Relaxed structures: P-3m1 La2O3(0001) on I41/amd HfSiO4(100)

6 cells of La2O3(0001) on 2 of HfSiO4(100), with [1-100] along [010]; the film is strained by +1.3% and −3.5% in the plane and +1.7% along its normal. The learned potential PET-MAD placed the film on the substrate, for up to three pairs of terminations. DFT then relaxed up to 6 Å on each side of the interface, with the rest of the substrate held and the rest of the film rigid, and the same atoms of each slab alone.

The strained slab of P-3m1 La2O3(0001) alone (36 La and 54 O atoms), relaxed in r2SCAN+rVV10:
90
Lattice="0 6.557 0 -11.925 0 0 0 0 30.24" pbc="T T F"
O -8.71 0.625 6.76
O -4.735 0.625 6.76
O -0.76 0.625 6.76
O -10.698 3.903 6.76
O -6.723 3.903 6.76
O -2.748 3.903 6.76
La -10.698 1.667 7.396
La -6.723 1.667 7.396
La -2.748 1.667 7.396
La -8.711 4.945 7.396
La -4.736 4.945 7.396
La -0.761 4.945 7.396
O -8.71 2.864 8.936
O -4.735 2.864 8.936
O -0.76 2.864 8.936
O -10.697 6.142 8.936
O -6.723 6.142 8.936
O -2.748 6.142 8.936
La -8.712 0.742 10.454
La -4.737 0.742 10.454
La -0.762 0.741 10.454
La -10.699 4.02 10.454
La -6.724 4.02 10.454
La -2.749 4.02 10.454
O -10.699 1.782 11.133
O -6.724 1.782 11.133
O -2.749 1.782 11.133
O -8.711 5.06 11.133
O -4.736 5.06 11.133
O -0.761 5.06 11.133
O -8.712 0.763 12.919
O -4.737 0.763 12.919
O -0.762 0.763 12.919
O -10.699 4.042 12.919
O -6.724 4.042 12.919
O -2.749 4.042 12.919
La -10.699 1.799 13.595
La -6.724 1.799 13.595
La -2.749 1.799 13.595
La -8.711 5.078 13.595
La -4.736 5.078 13.595
La -0.761 5.078 13.595
O -8.711 2.928 15.121
O -4.736 2.928 15.121
O -0.761 2.928 15.121
O -10.699 6.206 15.121
O -6.724 6.206 15.121
O -2.749 6.206 15.121
La -8.711 0.776 16.648
La -4.736 0.776 16.648
La -0.761 0.776 16.648
La -10.698 4.055 16.648
La -6.723 4.055 16.648
La -2.748 4.055 16.648
O -10.699 1.812 17.323
O -6.724 1.812 17.323
O -2.749 1.812 17.323
O -8.711 5.091 17.323
O -4.736 5.091 17.323
O -0.761 5.091 17.323
O -8.71 0.794 19.088
O -4.736 0.794 19.088
O -0.76 0.794 19.088
O -10.698 4.072 19.088
O -6.723 4.072 19.088
O -2.748 4.072 19.088
La -10.701 1.829 19.779
La -6.726 1.829 19.779
La -2.751 1.829 19.779
La -8.713 5.108 19.779
La -4.738 5.108 19.779
La -0.763 5.108 19.779
O -8.709 2.996 21.3
O -4.734 2.996 21.3
O -0.759 2.996 21.3
O -10.697 6.275 21.3
O -6.722 6.275 21.3
O -2.747 6.275 21.3
La -8.715 0.926 22.864
La -4.74 0.926 22.864
La -0.765 0.926 22.864
La -10.703 4.205 22.864
La -6.728 4.205 22.864
La -2.752 4.205 22.864
O -10.701 1.965 23.515
O -6.726 1.965 23.515
O -2.751 1.965 23.515
O -8.714 5.243 23.515
O -4.739 5.243 23.515
O -0.764 5.243 23.515
